Relaxed structures from a DFT study of CO2 adsorbed on Si-terminated tetragonal WSi2(112)

They can include metastable forms and reference structures, such as a clean host or a free molecule. Learned potentials proposed many of the starting structures, and made any amorphous part.

A slab (CO2Si60W24), relaxed in rev-vdW-DF2 with the first 48 atoms held:
87
Lattice="12.8777 0 0 -3.2607 9.6582 0 0 0 25" pbc="T T F"
Si 3.079 3.092 6
Si 9.518 3.092 6
Si -0.154 6.311 6
Si 6.285 6.311 6
Si 3.051 9.531 6
Si 9.49 9.531 6
Si 5.51 2.3 6.67
Si 11.949 2.3 6.67
Si 2.276 5.519 6.67
Si 8.715 5.519 6.67
Si -0.957 8.739 6.67
Si 5.482 8.739 6.67
W 1.479 1.485 7.322
W 7.918 1.485 7.322
W 4.685 4.705 7.322
W 11.124 4.705 7.322
W 1.451 7.924 7.322
W 7.89 7.924 7.322
Si 3.887 0.671 7.973
Si 10.326 0.671 7.973
Si 0.654 3.89 7.973
Si 7.093 3.89 7.973
Si 3.86 7.109 7.973
Si 10.299 7.109 7.973
Si 3.085 3.098 8.643
Si 9.524 3.098 8.643
Si -0.148 6.317 8.643
Si 6.29 6.317 8.643
Si 3.057 9.537 8.643
Si 9.496 9.537 8.643
W 5.493 2.283 9.294
W 11.932 2.283 9.294
W 2.26 5.503 9.294
W 8.699 5.503 9.294
W -0.973 8.722 9.294
W 5.465 8.722 9.294
Si 1.462 1.468 9.946
Si 7.901 1.468 9.946
Si 4.668 4.688 9.946
Si 11.107 4.688 9.946
Si 1.435 7.907 9.946
Si 7.874 7.907 9.946
Si 3.893 0.676 10.616
Si 10.332 0.676 10.616
Si 0.66 3.896 10.616
Si 7.099 3.896 10.616
Si 3.866 7.115 10.616
Si 10.304 7.115 10.616
W 3.071 3.083 11.269
W 9.513 3.089 11.293
W -0.161 6.302 11.272
W 6.292 6.319 11.298
W 3.048 9.531 11.291
W 9.487 9.53 11.275
Si 5.501 2.288 11.873
Si 11.951 2.296 11.873
Si 2.264 5.508 11.872
Si 8.708 5.52 11.868
Si -0.953 8.735 11.874
Si 5.479 8.736 11.868
Si 4.606 4.641 12.703
Si 11.11 4.678 12.747
Si 7.892 7.93 12.664
Si 1.452 1.465 12.767
Si 7.892 1.477 12.751
Si 1.422 7.909 12.78
W 3.92 0.694 13.186
W 10.341 0.701 13.18
W 0.681 3.92 13.184
W 7.128 3.937 13.185
W 3.91 7.138 13.178
W 10.326 7.13 13.176
Si 3.055 3.088 13.905
Si 9.501 3.081 13.924
Si 6.098 6.125 13.912
Si -0.193 6.31 13.887
Si 3.048 9.533 13.917
Si 9.432 9.508 13.897
Si 5.543 2.38 14.368
Si 11.948 2.389 14.363
Si 8.803 5.569 14.441
Si 2.229 5.694 14.369
Si 5.524 8.824 14.44
Si -1.035 8.903 14.364
C 6.911 6.944 15.424
O 7.995 6.422 15.914
O 6.377 8.023 15.916

A slab (CO2Si60W24), relaxed in rev-vdW-DF2 with the first 48 atoms held:
87
Lattice="12.8777 0 0 -3.2607 9.6582 0 0 0 25" pbc="T T F"
Si 3.079 3.092 6
Si 9.518 3.092 6
Si -0.154 6.311 6
Si 6.285 6.311 6
Si 3.051 9.531 6
Si 9.49 9.531 6
Si 5.51 2.3 6.67
Si 11.949 2.3 6.67
Si 2.276 5.519 6.67
Si 8.715 5.519 6.67
Si -0.957 8.739 6.67
Si 5.482 8.739 6.67
W 1.479 1.485 7.322
W 7.918 1.485 7.322
W 4.685 4.705 7.322
W 11.124 4.705 7.322
W 1.451 7.924 7.322
W 7.89 7.924 7.322
Si 3.887 0.671 7.973
Si 10.326 0.671 7.973
Si 0.654 3.89 7.973
Si 7.093 3.89 7.973
Si 3.86 7.109 7.973
Si 10.299 7.109 7.973
Si 3.085 3.098 8.643
Si 9.524 3.098 8.643
Si -0.148 6.317 8.643
Si 6.29 6.317 8.643
Si 3.057 9.537 8.643
Si 9.496 9.537 8.643
W 5.493 2.283 9.294
W 11.932 2.283 9.294
W 2.26 5.503 9.294
W 8.699 5.503 9.294
W -0.973 8.722 9.294
W 5.465 8.722 9.294
Si 1.462 1.468 9.946
Si 7.901 1.468 9.946
Si 4.668 4.688 9.946
Si 11.107 4.688 9.946
Si 1.435 7.907 9.946
Si 7.874 7.907 9.946
Si 3.893 0.676 10.616
Si 10.332 0.676 10.616
Si 0.66 3.896 10.616
Si 7.099 3.896 10.616
Si 3.866 7.115 10.616
Si 10.304 7.115 10.616
W 3.074 3.087 11.277
W 9.518 3.08 11.266
W -0.155 6.3 11.281
W 6.282 6.317 11.29
W 3.046 9.525 11.283
W 9.488 9.528 11.281
Si 5.508 2.296 11.88
Si 11.944 2.302 11.899
Si 2.264 5.511 11.888
Si 8.712 5.516 11.879
Si -0.962 8.729 11.881
Si 5.461 8.75 11.851
Si 1.5 1.484 12.691
Si 11.124 4.669 12.739
Si 7.897 1.441 12.8
Si 4.665 4.663 12.765
Si 1.443 7.88 12.759
Si 7.881 7.886 12.765
W 3.915 0.701 13.182
W 10.351 0.704 13.193
W 0.682 3.906 13.221
W 7.125 3.925 13.182
W 3.881 7.139 13.201
W 10.331 7.13 13.184
Si 9.552 3.055 13.849
Si 3.083 3.032 13.904
Si -0.157 6.231 13.906
Si 6.294 6.242 13.9
Si 3.058 9.487 13.905
Si 9.539 9.476 13.852
Si 5.712 2.221 14.386
Si 2.502 5.41 14.371
Si 8.96 5.397 14.385
Si -0.665 8.584 14.379
Si 5.77 8.558 14.391
Si -0.69 2.067 14.529
C 10.4 0.535 15.328
O 6.37 9.275 15.929
O 11.183 1.287 16.035

A slab (CO2Si60W24), relaxed in rev-vdW-DF2 with the first 48 atoms held:
87
Lattice="12.8777 0 0 -3.2607 9.6582 0 0 0 25" pbc="T T F"
Si 3.079 3.092 6
Si 9.518 3.092 6
Si -0.154 6.311 6
Si 6.285 6.311 6
Si 3.051 9.531 6
Si 9.49 9.531 6
Si 5.51 2.3 6.67
Si 11.949 2.3 6.67
Si 2.276 5.519 6.67
Si 8.715 5.519 6.67
Si -0.957 8.739 6.67
Si 5.482 8.739 6.67
W 1.479 1.485 7.322
W 7.918 1.485 7.322
W 4.685 4.705 7.322
W 11.124 4.705 7.322
W 1.451 7.924 7.322
W 7.89 7.924 7.322
Si 3.887 0.671 7.973
Si 10.326 0.671 7.973
Si 0.654 3.89 7.973
Si 7.093 3.89 7.973
Si 3.86 7.109 7.973
Si 10.299 7.109 7.973
Si 3.085 3.098 8.643
Si 9.524 3.098 8.643
Si -0.148 6.317 8.643
Si 6.29 6.317 8.643
Si 3.057 9.537 8.643
Si 9.496 9.537 8.643
W 5.493 2.283 9.294
W 11.932 2.283 9.294
W 2.26 5.503 9.294
W 8.699 5.503 9.294
W -0.973 8.722 9.294
W 5.465 8.722 9.294
Si 1.462 1.468 9.946
Si 7.901 1.468 9.946
Si 4.668 4.688 9.946
Si 11.107 4.688 9.946
Si 1.435 7.907 9.946
Si 7.874 7.907 9.946
Si 3.893 0.676 10.616
Si 10.332 0.676 10.616
Si 0.66 3.896 10.616
Si 7.099 3.896 10.616
Si 3.866 7.115 10.616
Si 10.304 7.115 10.616
W 3.07 3.083 11.264
W 9.521 3.106 11.313
W -0.161 6.303 11.278
W 6.283 6.308 11.258
W 3.048 9.527 11.263
W 9.491 9.524 11.303
Si 5.502 2.308 11.87
Si 11.943 2.278 11.894
Si 2.285 5.511 11.883
Si 8.688 5.54 11.864
Si -0.945 8.701 11.871
Si 5.466 8.742 11.876
Si 1.475 1.496 12.676
Si 11.14 4.685 12.725
Si 7.858 7.892 12.693
Si 7.886 1.437 12.762
Si 4.648 4.673 12.815
Si 1.423 7.908 12.791
W 3.929 0.711 13.167
W 10.363 0.695 13.186
W 0.679 3.904 13.184
W 7.118 3.918 13.18
W 3.888 7.136 13.17
W 10.322 7.133 13.233
Si 9.516 2.966 13.923
Si 3.075 3.091 13.882
Si 6.284 6.246 13.875
Si -0.178 6.321 13.914
Si 3.063 9.494 13.884
Si 9.381 9.471 14.16
Si -1.1 9.099 14.319
Si 5.644 2.269 14.366
Si 12.079 2.277 14.401
Si 9.031 5.214 14.361
Si 2.226 5.667 14.394
Si 5.717 8.598 14.38
C 9.386 7.283 15.161
O 9.02 8.425 15.664
O 9.013 6.174 15.834

A slab (CO2Si60W24), relaxed in rev-vdW-DF2 with the first 48 atoms held:
87
Lattice="12.8777 0 0 -3.2607 9.6582 0 0 0 25" pbc="T T F"
Si 3.079 3.092 6
Si 9.518 3.092 6
Si -0.154 6.311 6
Si 6.285 6.311 6
Si 3.051 9.531 6
Si 9.49 9.531 6
Si 5.51 2.3 6.67
Si 11.949 2.3 6.67
Si 2.276 5.519 6.67
Si 8.715 5.519 6.67
Si -0.957 8.739 6.67
Si 5.482 8.739 6.67
W 1.479 1.485 7.322
W 7.918 1.485 7.322
W 4.685 4.705 7.322
W 11.124 4.705 7.322
W 1.451 7.924 7.322
W 7.89 7.924 7.322
Si 3.887 0.671 7.973
Si 10.326 0.671 7.973
Si 0.654 3.89 7.973
Si 7.093 3.89 7.973
Si 3.86 7.109 7.973
Si 10.299 7.109 7.973
Si 3.085 3.098 8.643
Si 9.524 3.098 8.643
Si -0.148 6.317 8.643
Si 6.29 6.317 8.643
Si 3.057 9.537 8.643
Si 9.496 9.537 8.643
W 5.493 2.283 9.294
W 11.932 2.283 9.294
W 2.26 5.503 9.294
W 8.699 5.503 9.294
W -0.973 8.722 9.294
W 5.465 8.722 9.294
Si 1.462 1.468 9.946
Si 7.901 1.468 9.946
Si 4.668 4.688 9.946
Si 11.107 4.688 9.946
Si 1.435 7.907 9.946
Si 7.874 7.907 9.946
Si 3.893 0.676 10.616
Si 10.332 0.676 10.616
Si 0.66 3.896 10.616
Si 7.099 3.896 10.616
Si 3.866 7.115 10.616
Si 10.304 7.115 10.616
W 3.073 3.087 11.283
W 9.516 3.09 11.28
W -0.16 6.306 11.277
W 6.285 6.3 11.267
W 3.048 9.537 11.29
W 9.489 9.52 11.281
Si 5.488 2.312 11.851
Si 11.943 2.292 11.881
Si 2.274 5.517 11.88
Si 8.711 5.521 11.9
Si -0.97 8.73 11.889
Si 5.478 8.736 11.879
Si 11.143 4.705 12.691
Si 7.891 7.891 12.736
Si 1.469 1.443 12.755
Si 7.909 1.448 12.762
Si 4.664 4.662 12.797
Si 1.43 7.883 12.763
W 3.908 0.703 13.202
W 10.358 0.694 13.185
W 0.681 3.923 13.182
W 7.118 3.923 13.194
W 3.891 7.147 13.183
W 10.325 7.127 13.222
Si 9.566 3.039 13.851
Si 3.083 3.05 13.906
Si -0.151 6.252 13.905
Si 6.318 6.276 13.85
Si 3.057 9.463 13.899
Si 9.487 9.452 13.907
Si -0.636 2.147 14.379
Si 5.799 2.119 14.39
Si 2.482 5.439 14.386
Si -0.731 8.63 14.371
Si 5.729 8.617 14.386
Si 8.951 5.288 14.531
C 7.166 3.756 15.328
O 6.401 2.836 15.93
O 7.947 4.51 16.036

A slab (CO2Si60W24), relaxed in rev-vdW-DF2 with the first 48 atoms held:
87
Lattice="12.8777 0 0 -3.2607 9.6582 0 0 0 25" pbc="T T F"
Si 3.079 3.092 6
Si 9.518 3.092 6
Si -0.154 6.311 6
Si 6.285 6.311 6
Si 3.051 9.531 6
Si 9.49 9.531 6
Si 5.51 2.3 6.67
Si 11.949 2.3 6.67
Si 2.276 5.519 6.67
Si 8.715 5.519 6.67
Si -0.957 8.739 6.67
Si 5.482 8.739 6.67
W 1.479 1.485 7.322
W 7.918 1.485 7.322
W 4.685 4.705 7.322
W 11.124 4.705 7.322
W 1.451 7.924 7.322
W 7.89 7.924 7.322
Si 3.887 0.671 7.973
Si 10.326 0.671 7.973
Si 0.654 3.89 7.973
Si 7.093 3.89 7.973
Si 3.86 7.109 7.973
Si 10.299 7.109 7.973
Si 3.085 3.098 8.643
Si 9.524 3.098 8.643
Si -0.148 6.317 8.643
Si 6.29 6.317 8.643
Si 3.057 9.537 8.643
Si 9.496 9.537 8.643
W 5.493 2.283 9.294
W 11.932 2.283 9.294
W 2.26 5.503 9.294
W 8.699 5.503 9.294
W -0.973 8.722 9.294
W 5.465 8.722 9.294
Si 1.462 1.468 9.946
Si 7.901 1.468 9.946
Si 4.668 4.688 9.946
Si 11.107 4.688 9.946
Si 1.435 7.907 9.946
Si 7.874 7.907 9.946
Si 3.893 0.676 10.616
Si 10.332 0.676 10.616
Si 0.66 3.896 10.616
Si 7.099 3.896 10.616
Si 3.866 7.115 10.616
Si 10.304 7.115 10.616
W 3.078 3.083 11.27
W 9.531 3.108 11.324
W -0.158 6.313 11.271
W 6.278 6.305 11.275
W 3.041 9.528 11.268
W 9.495 9.525 11.3
Si 5.503 2.288 11.879
Si 11.925 2.306 11.902
Si 2.275 5.516 11.876
Si 8.716 5.504 11.881
Si -0.961 8.727 11.88
Si 5.47 8.725 11.876
Si 7.861 1.445 12.708
Si 1.478 1.464 12.712
Si 11.14 4.724 12.658
Si 7.842 7.913 12.743
Si 4.658 4.681 12.751
Si 1.428 7.898 12.753
W 3.909 0.698 13.186
W 10.338 0.698 13.161
W 0.69 3.912 13.163
W 7.145 3.91 13.192
W 3.886 7.134 13.187
W 10.324 7.14 13.19
Si 3.034 3.085 13.887
Si -0.189 6.269 13.888
Si 6.217 6.329 13.891
Si 3.006 9.537 13.898
Si 9.465 9.494 13.919
Si 9.354 2.903 14.033
Si -0.715 2.167 14.431
Si 5.432 2.496 14.385
Si 2.246 5.622 14.372
Si 8.555 5.781 14.353
Si -0.864 8.741 14.385
Si 5.387 8.958 14.376
O 10.041 3.471 15.525
C 11.22 2.878 15.985
O 11.551 2.967 17.137
